Relaxed structures: I4mm Pb2ZrTiO6(110) [perovskite (100)] on Fd-3m Ge(100)

1 cell of Pb2ZrTiO6(110) on 2 of Ge(100), with [1-1-1] along [001]; the film is strained by −0.4% and −3.4% in the plane and +2.5% along its normal. The learned potential PET-MAD placed the film on the substrate, for up to three pairs of terminations. DFT then relaxed up to 6 Å on each side of the interface, with the rest of the substrate held and the rest of the film rigid, and the same atoms of each slab alone.

The strained slab of I4mm Pb2ZrTiO6(110) [perovskite (100)] alone (30 O, 10 Pb, 5 Ti and 5 Zr atoms), relaxed in r2SCAN+rVV10:
50
Lattice="4.0008 4.0008 0 -4.0008 4.0008 0 0 0 32" pbc="T T F"
O -2.122 5.593 6.788
O -0.145 7.505 6.843
O -0.003 3.492 6.853
Zr -2.032 3.571 6.904
O 1.925 5.45 6.91
Ti 1.968 3.537 7.012
Pb 0.003 1.599 8.592
O 1.917 3.426 8.826
Pb 0.079 5.651 8.823
O -2.144 3.535 8.88
Ti -2.023 3.591 10.921
Zr 1.974 3.564 10.93
O -0.172 3.694 10.893
O 2.038 5.57 10.858
O -0.04 7.212 10.893
O -2.366 5.436 10.954
O -2.182 3.425 12.881
Pb 0.146 5.702 12.898
Pb 0.145 1.704 12.988
O 1.812 3.434 12.986
O -0.046 3.397 14.993
Zr -2.03 3.555 14.999
Ti 1.97 3.571 14.999
O 1.818 5.418 14.996
O -2.236 5.544 14.988
O -0.181 7.382 14.986
Pb 0.146 1.702 17.018
O 1.819 3.425 17.001
O -2.189 3.434 17.105
Pb 0.145 5.705 17.108
O -0.181 3.381 19.106
Ti -2.031 3.571 19.119
Zr 1.97 3.555 19.119
O -2.183 5.418 19.115
O 1.765 5.544 19.108
O -0.046 7.397 19.113
Pb 0.135 1.621 21.121
O -2.19 3.446 21.107
Pb 0.045 5.702 21.077
O 1.846 3.37 21.216
O 1.402 1.506 23.148
O -0.147 6.962 23.115
Zr -1.997 3.528 23.215
Ti 1.982 3.565 23.257
O -0.006 3.824 23.341
O 2.294 5.408 23.31
O 2.088 3.182 25.099
Pb 0.28 1.642 25.174
O -2.506 3.646 25.21
Pb 0.011 5.872 25.195

The interface (32 Ge, 4 H, 30 O, 10 Pb, 5 Ti and 5 Zr atoms), relaxed in r2SCAN+rVV10:
86
Lattice="4.0008 4.0008 0 -4.0008 4.0008 0 0 0 56" pbc="T T F"
H -1.188 2.007 6.924
H 1.194 2.016 6.919
H -1.188 6.008 6.924
H 1.194 6.016 6.919
Ge 0.005 2.009 7.863
Ge 0.005 6.01 7.863
Ge 0.003 0.008 9.241
Ge 0.003 4.009 9.241
Ge -1.997 4.005 10.65
Ge 2.004 4.005 10.65
Ge -2 2.005 12.071
Ge 2.001 2.005 12.071
Ge 0 2 13.488
Ge 0 6.001 13.488
Ge 0 0 14.902
Ge 0 4.001 14.902
Ge -2 4.001 16.317
Ge 2 4.001 16.317
Ge -2 2 17.731
Ge 2 2 17.731
Ge 0 2 19.146
Ge 0 6.001 19.146
Ge 0 0 20.56
Ge 0 4.001 20.56
Ge -2 4.001 21.975
Ge 2 4.001 21.975
Ge -2 2 23.389
Ge 2 2 23.389
Ge 0.001 2 24.803
Ge -0.005 5.996 24.806
Ge -0.029 3.994 26.225
Ge 3.949 4.001 26.215
Ge -2.055 3.984 27.639
Ge 1.961 4.03 27.696
Ge -1.143 2.052 28.931
Ge -1.233 5.971 28.87
Pb -3.592 4.016 30.616
Pb 0.473 4.244 30.579
O -2.05 5.86 30.61
O -2.015 2.113 30.683
O 2.356 4.095 32.587
O 0.148 5.663 32.649
Ti -1.791 2.081 32.707
O -2.251 3.953 32.724
Zr -1.834 6.081 32.677
O 0.029 2.278 32.767
Pb 0.225 4.242 34.696
O 1.983 5.96 34.653
Pb -3.68 4.179 34.755
O -1.907 5.917 34.769
O -2.029 4.054 36.746
O 0.026 5.893 36.744
O 0.161 1.907 36.751
Zr -1.824 2.066 36.756
O 2.024 3.928 36.753
Ti -1.824 6.082 36.757
Pb -3.648 4.213 38.776
O -1.976 5.936 38.758
Pb 0.351 4.215 38.865
O 2.018 5.945 38.863
O 0.026 1.892 40.863
Ti -1.824 2.082 40.876
O -1.977 3.928 40.873
O 1.972 4.054 40.865
O 0.16 5.908 40.871
Zr -1.824 6.066 40.876
Pb 0.353 4.213 42.895
O 2.025 5.936 42.878
Pb -3.65 4.215 42.985
O -1.983 5.945 42.983
Zr -1.826 2.062 44.941
O 2.027 3.936 44.933
O 0.033 5.971 44.927
Ti -1.801 6.09 44.941
O 0.165 1.891 45
O -1.988 4.066 44.969
O -1.936 1.996 47.04
Pb -3.686 4.204 46.995
O -1.901 5.977 46.992
Pb 0.236 4.117 47.319
Ti -1.83 2.07 48.854
O 0.06 2.034 48.995
O -1.889 3.958 49.014
O 2.098 4.103 49.032
Zr -1.809 6.078 48.967
O 0.207 5.972 49.062

The strained slab of I4mm Pb2ZrTiO6(110) [perovskite (100)] alone (30 O, 10 Pb, 5 Ti and 5 Zr atoms), relaxed in r2SCAN+rVV10:
50
Lattice="4.0008 4.0008 0 -4.0008 4.0008 0 0 0 32" pbc="T T F"
Pb -3.536 4.123 6.822
Pb 0.238 4.377 6.847
O -1.758 5.6 6.806
O 1.769 6.194 6.916
O 0.006 2.417 8.694
O 2.433 4.111 8.669
Ti -1.841 2.092 8.758
Zr -1.871 6.116 8.797
O -2.431 3.969 8.898
O 0.108 5.526 8.867
O 1.975 5.965 10.79
Pb -3.697 4.141 10.932
Pb 0.208 4.242 10.887
O -1.946 5.916 10.903
O 0.15 1.905 12.892
Zr -1.835 2.064 12.897
O 2.014 3.927 12.894
O -2.04 4.053 12.886
O 0.015 5.891 12.884
Ti -1.835 6.081 12.897
Pb -3.659 4.211 14.916
O -1.986 5.935 14.899
Pb 0.34 4.214 15.006
O 2.007 5.944 15.004
O 0.015 1.89 17.004
Ti -1.835 2.08 17.017
O -1.987 3.927 17.014
O 1.961 4.053 17.006
O 0.15 5.906 17.012
Zr -1.835 6.065 17.017
Pb 0.342 4.211 19.036
O 2.014 5.935 19.019
Pb -3.66 4.214 19.126
O -1.993 5.944 19.124
O 0.154 1.889 21.14
Zr -1.837 2.061 21.082
O 2.016 3.934 21.073
O -1.998 4.065 21.11
O 0.022 5.97 21.068
Ti -1.812 6.089 21.082
Pb -3.696 4.203 23.136
O -1.912 5.976 23.133
O -1.947 1.994 23.181
Pb 0.225 4.115 23.459
Ti -1.841 2.069 24.995
O 0.05 2.032 25.136
Zr -1.82 6.076 25.108
O -1.9 3.957 25.155
O 2.087 4.101 25.172
O 0.196 5.971 25.202
